Relaxed structures from a DFT study of B on C's site next to F on C's site in SiC (P63mc); 4H polytype, on the C site with 4 Si at 1.89 Å

They can include metastable forms, forms that only their symmetry keeps from distorting, and reference structures, such as a clean host or a free molecule. Many lattices were held, and may come from another functional. Learned potentials proposed many of the starting structures, and made any amorphous part.

A supercell with the defect (79 C, 1 F and 80 Si atoms, charge +1), relaxed in r2SCAN:
160
Lattice="-6.1558 10.6622 0 7.6948 -2.6655 -10.0772 -12.3116 -5.3311 0" pbc="T T T"
Si 0.009 -5.334 -10.069
Si -4.61 -2.671 -10.06
Si 1.551 -2.673 -10.073
Si -3.056 -0.012 -10.061
Si -7.697 2.666 -10.075
Si -4.607 2.671 -10.074
Si -1.527 2.661 -10.057
Si 1.542 2.659 -10.074
Si -3.07 5.324 -10.075
Si -1.513 -2.681 -10.046
Si 0.029 -0.015 -10.045
C -6.164 -5.317 -8.209
C -3.067 -5.325 -8.204
C -7.697 -2.658 -8.19
C -4.616 -2.666 -8.177
C -1.53 -2.672 -8.167
C 1.54 -2.669 -8.185
C 4.604 -2.662 -8.209
C -9.235 0.004 -8.184
C -6.15 0.003 -8.192
C -3.081 0.002 -8.179
C 0.009 -0.006 -8.167
C 3.078 0.002 -8.188
C -10.78 2.671 -8.191
C -7.695 2.665 -8.183
C -4.615 2.658 -8.19
C -1.536 2.666 -8.172
C 1.539 2.666 -8.186
C -6.152 5.327 -8.183
C -3.074 5.325 -8.186
C -0.001 5.318 -8.207
Si -4.619 -6.183 -7.615
Si -6.161 -3.544 -7.562
Si -7.694 -0.884 -7.558
Si 4.614 -0.885 -7.573
Si -9.233 1.778 -7.573
Si -6.154 1.775 -7.553
Si 3.077 1.779 -7.558
Si -7.692 4.443 -7.556
Si -4.613 4.439 -7.555
Si 1.537 4.442 -7.558
Si -3.084 7.104 -7.565
Si -0.032 7.092 -7.617
Si -3.075 -3.557 -7.549
Si 0.006 -3.56 -7.546
Si -4.614 -0.89 -7.549
Si -1.536 -0.892 -7.547
Si 1.545 -0.894 -7.548
Si -3.074 1.776 -7.547
Si 0.003 1.775 -7.548
Si -1.536 4.442 -7.549
C -7.704 -6.213 -5.673
C -3.082 -3.572 -5.651
C -9.236 -3.547 -5.662
C -6.165 -3.538 -5.668
C -10.772 -0.88 -5.66
C -7.697 -0.873 -5.663
C -4.613 -0.892 -5.657
C -1.541 -0.896 -5.655
C 1.537 -0.89 -5.656
C -12.36 1.769 -5.733
C -6.16 1.774 -5.659
C -3.073 1.778 -5.655
C 0.002 1.779 -5.655
C -7.697 4.436 -5.659
C -4.613 4.438 -5.661
C -10.789 4.489 -5.732
C -6.159 7.1 -5.656
C -3.093 7.107 -5.67
C -9.265 1.798 -5.634
C -1.527 4.454 -5.649
Si -10.844 2.708 -5.362
Si -6.18 -5.304 -5.065
Si -1.575 8.005 -5.066
Si -10.773 -2.66 -5.035
Si -7.701 -2.653 -5.04
Si -4.615 -2.67 -5.035
Si -1.543 -2.677 -5.034
Si -12.296 0.017 -5.035
Si -9.238 -0.001 -5.027
Si -6.148 -0.003 -5.034
Si -3.073 -0.001 -5.034
Si -0.003 -0.001 -5.036
Si 3.068 0.009 -5.039
Si -7.688 2.67 -5.024
Si -4.611 2.664 -5.034
Si -1.532 2.674 -5.033
Si -9.237 5.308 -5.035
Si -6.152 5.324 -5.035
Si -3.074 5.332 -5.036
Si -4.628 7.995 -5.038
F -11.365 3 -3.675
C -7.69 -2.657 -3.152
C -13.915 2.678 -3.161
C -12.346 5.375 -3.16
C -4.642 7.991 -3.151
C -9.248 -5.322 -3.148
C -10.766 -2.652 -3.148
C -4.607 -2.692 -3.148
C -9.179 -0.023 -3.146
C -6.122 -0.021 -3.148
C -3.062 -0.003 -3.147
C -0.005 -0.006 -3.149
C -12.24 0.096 -3.138
C -7.636 2.63 -3.142
C -4.592 2.661 -3.148
C -1.514 2.692 -3.146
C -9.274 5.218 -3.14
C -6.153 5.313 -3.147
C -3.063 5.34 -3.148
C -7.71 7.961 -3.148
Si -10.785 -4.436 -2.519
Si -7.724 -4.409 -2.514
Si -9.22 -1.783 -2.512
Si -6.139 -1.793 -2.514
Si -3.075 -1.789 -2.52
Si -12.282 -1.732 -2.518
Si -13.835 0.903 -2.51
Si -7.643 0.859 -2.51
Si -4.596 0.883 -2.519
Si -1.528 0.899 -2.521
Si -6.124 3.543 -2.509
Si -15.445 3.563 -2.516
Si -3.062 3.561 -2.521
Si -12.54 3.684 -2.502
Si -10.769 6.192 -2.51
Si -7.711 6.168 -2.518
Si -4.617 6.216 -2.516
Si -6.175 8.871 -2.519
Si -10.617 0.906 -2.417
Si -9.163 3.41 -2.416
C -12.295 3.543 -0.665
C -10.771 -4.441 -0.625
C -12.301 -1.768 -0.627
C -9.219 -1.781 -0.621
C -6.146 -1.786 -0.62
C -13.84 0.888 -0.62
C -10.749 0.868 -0.558
C -7.681 0.88 -0.614
C -4.612 0.887 -0.627
C -1.535 0.893 -0.627
C -9.202 3.543 -0.557
C -6.144 3.548 -0.617
C -15.391 3.554 -0.623
C -3.074 3.559 -0.629
C -13.848 6.216 -0.62
C -10.763 6.207 -0.619
C -7.694 6.204 -0.628
C -4.615 6.22 -0.621
C -9.231 8.88 -0.628
C -6.158 8.882 -0.625
Si -10.762 -2.66 -0.01
Si -3.079 0 -0.016
Si 0 0 -0.012
Si -13.855 2.655 0.001
Si -4.608 2.663 0.001
Si -1.537 2.674 -0.017
Si -3.077 5.332 -0.001
Si -7.696 7.984 -0.014
Si -4.621 7.995 0.001
